Relaxed structures from a DFT study of Si vacancy in HfSi2 (Cmcm)

They can include metastable forms and reference structures, such as a clean host or a free molecule. Learned potentials proposed many of the starting structures, and made any amorphous part.

A periodic cell (Hf36Si71), relaxed in r2SCAN:
107
Lattice="10.9682 0 0 -5.4841 7.2948 10.9243 5.4841 -7.2948 10.9243" pbc="T T T"
Si 1.829 -0.489 2.53
Si 5.487 -0.769 2.739
Si 9.138 -0.769 2.739
Hf 7.313 1.535 2.722
Hf -0.014 1.535 2.764
Hf 3.671 1.535 2.764
Hf 3.63 -1.525 4.525
Hf 10.996 -1.525 4.525
Si 1.829 0.729 4.543
Hf 7.313 -1.54 4.553
Si 5.485 0.791 4.554
Si 9.14 0.791 4.554
Si 3.655 -3.644 6.359
Si 7.313 -3.648 6.366
Si 10.97 -3.644 6.359
Si 1.829 -0.771 6.384
Si 5.474 -0.775 6.361
Si 9.152 -0.776 6.361
Hf 0.007 1.545 6.372
Hf 3.65 1.545 6.372
Hf 7.313 1.544 6.379
Si 1.829 3.647 6.375
Si -1.829 3.651 6.382
Si 5.486 3.651 6.382
Si 5.486 -3.646 8.194
Si 9.139 -3.646 8.194
Si 12.797 -3.649 8.195
Hf 3.655 -1.545 8.19
Hf 7.313 -1.536 8.185
Hf 10.97 -1.545 8.19
Si 1.829 0.773 8.201
Si 5.484 0.767 8.192
Si 9.141 0.767 8.192
Si -0.007 3.661 8.195
Si 3.664 3.661 8.195
Si 7.313 3.657 8.201
Hf 5.47 -5.76 9.978
Hf 9.155 -5.76 9.978
Hf 12.797 -5.76 10.02
Si 3.662 -3.662 10.011
Si 7.313 -3.678 10.015
Si 10.964 -3.662 10.011
Si 1.829 -0.776 10.018
Si 5.487 -0.78 10.013
Si 9.138 -0.78 10.013
Hf -0.002 1.545 10.011
Hf 3.659 1.545 10.011
Hf 7.313 1.531 10.012
Si 1.829 3.648 10.017
Si -1.84 3.652 10.015
Si 5.497 3.652 10.015
Si 0.003 6.526 10.002
Si 3.654 6.526 10.002
Si -3.655 6.806 10.212
Si 10.927 -6.534 11.833
Si 14.666 -6.534 11.833
Si 5.512 -3.691 11.833
Si 9.113 -3.691 11.833
Si 12.797 -3.646 11.833
Hf 3.66 -1.552 11.833
Hf 7.313 -1.55 11.833
Hf 10.966 -1.552 11.833
Si 1.829 0.768 11.833
Si 5.486 0.772 11.833
Si 9.139 0.772 11.833
Si -0.003 3.66 11.833
Si 3.661 3.66 11.833
Si 7.313 3.657 11.833
Hf -1.805 5.748 11.833
Hf 5.462 5.748 11.833
Hf 1.829 5.766 11.833
Si 1.829 -0.776 13.648
Si 1.829 3.648 13.649
Si 3.662 -3.662 13.654
Si 7.313 -3.678 13.65
Si 10.964 -3.662 13.654
Si 5.487 -0.78 13.653
Si 9.138 -0.78 13.653
Hf -0.001 1.545 13.654
Hf 3.659 1.545 13.655
Hf 7.313 1.531 13.654
Si -1.84 3.652 13.651
Si 5.497 3.652 13.651
Si 5.486 -3.646 15.472
Si 9.139 -3.646 15.472
Si 12.797 -3.648 15.47
Hf 3.655 -1.545 15.476
Hf 7.313 -1.536 15.481
Hf 10.97 -1.545 15.476
Si 1.829 0.772 15.464
Si 5.485 0.767 15.474
Si 9.141 0.767 15.474
Si -0.007 3.661 15.471
Si 3.664 3.661 15.471
Si 7.313 3.656 15.465
Si 1.829 -0.771 17.282
Si 5.474 -0.776 17.305
Si 9.152 -0.775 17.305
Hf 0.007 1.545 17.293
Hf 3.65 1.545 17.294
Hf 7.313 1.544 17.287
Hf 3.63 -1.525 19.141
Hf 7.313 -1.54 19.113
Hf 10.996 -1.525 19.141
Si 1.829 0.728 19.123
Si 5.485 0.791 19.112
Si 9.14 0.791 19.112

A periodic cell (Hf36Si71), relaxed in r2SCAN:
107
Lattice="10.9682 0 0 -5.4841 7.2948 10.9243 5.4841 -7.2948 10.9243" pbc="T T T"
Si 1.829 -0.73 2.729
Si 5.483 -0.749 2.73
Si 9.143 -0.749 2.729
Hf -0.052 1.533 2.729
Hf 3.71 1.532 2.729
Hf 7.313 1.556 2.73
Hf 3.652 -1.533 4.55
Hf 7.313 -1.544 4.549
Hf 10.974 -1.534 4.55
Si 1.829 0.869 4.527
Si 5.491 0.781 4.557
Si 9.134 0.78 4.557
Si -1.8 3.649 6.337
Si 5.457 3.649 6.337
Si 3.651 -3.652 6.37
Si 7.313 -3.659 6.366
Si 10.975 -3.652 6.37
Si 5.488 -0.775 6.37
Si 9.138 -0.776 6.37
Si 1.829 -0.736 6.352
Hf -0.007 1.537 6.385
Hf 3.664 1.538 6.385
Hf 7.313 1.546 6.375
Si 1.829 3.633 6.354
Si 5.48 -3.648 8.181
Si 9.146 -3.648 8.182
Si 12.797 -3.647 8.189
Hf 7.313 -1.552 8.189
Hf 3.651 -1.54 8.18
Hf 10.975 -1.54 8.18
Si 1.829 0.779 8.197
Si 5.487 0.773 8.192
Si 9.139 0.773 8.192
Si -0.004 3.647 8.201
Si 3.662 3.647 8.202
Si 7.313 3.648 8.194
Hf 5.478 -5.757 9.998
Hf 9.148 -5.758 9.999
Hf 12.797 -5.749 10.009
Si 7.313 -3.661 10.029
Si 3.684 -3.646 10.047
Si 10.942 -3.646 10.046
Si 1.829 -0.775 10.009
Si 5.478 -0.78 10.002
Si 9.149 -0.78 10.003
Hf -0.007 1.536 10.022
Hf 3.664 1.536 10.022
Hf 7.313 1.532 10.019
Si -1.834 3.642 10.013
Si 1.829 3.635 10.017
Si 5.491 3.643 10.014
Si 0.004 6.519 10.013
Si 3.653 6.52 10.013
Si -3.655 6.558 10.031
Si 10.976 -6.514 11.827
Si 14.619 -6.514 11.827
Si 12.798 -3.635 11.824
Hf 3.647 -1.531 11.83
Hf 7.313 -1.53 11.772
Hf 10.979 -1.532 11.83
Si 1.829 0.774 11.829
Si -0.004 3.649 11.838
Si 3.662 3.648 11.838
Si 7.313 3.65 11.835
Hf -1.832 5.761 11.833
Hf 1.829 5.751 11.834
Hf 5.489 5.761 11.833
Si 7.313 -6.426 11.857
Si 5.505 -3.644 11.856
Si 9.12 -3.644 11.857
Si 5.492 0.725 11.856
Si 9.134 0.725 11.855
Si 3.682 -3.645 13.654
Si 10.945 -3.645 13.654
Si 5.534 -0.891 13.654
Si 9.091 -0.889 13.654
Si 1.829 -0.767 13.654
Hf 0.001 1.541 13.654
Hf 3.657 1.541 13.654
Hf 7.313 1.542 13.654
Si -1.828 3.645 13.654
Si 1.829 3.639 13.654
Si 5.485 3.645 13.654
Si 5.505 -3.644 15.453
Si 9.121 -3.643 15.451
Si 12.797 -3.635 15.484
Hf 3.647 -1.531 15.478
Hf 7.313 -1.53 15.535
Hf 10.979 -1.531 15.477
Si 5.492 0.725 15.452
Si 9.134 0.726 15.452
Si 1.829 0.774 15.479
Si -0.004 3.649 15.469
Si 3.662 3.649 15.469
Si 7.313 3.65 15.473
Si 1.829 -0.774 17.298
Si 5.477 -0.78 17.305
Si 9.149 -0.78 17.305
Hf -0.007 1.536 17.286
Hf 3.665 1.537 17.286
Hf 7.313 1.532 17.289
Hf 7.313 -1.553 19.118
Hf 3.651 -1.54 19.127
Hf 10.975 -1.541 19.127
Si 1.829 0.779 19.111
Si 5.487 0.773 19.115
Si 9.139 0.773 19.115
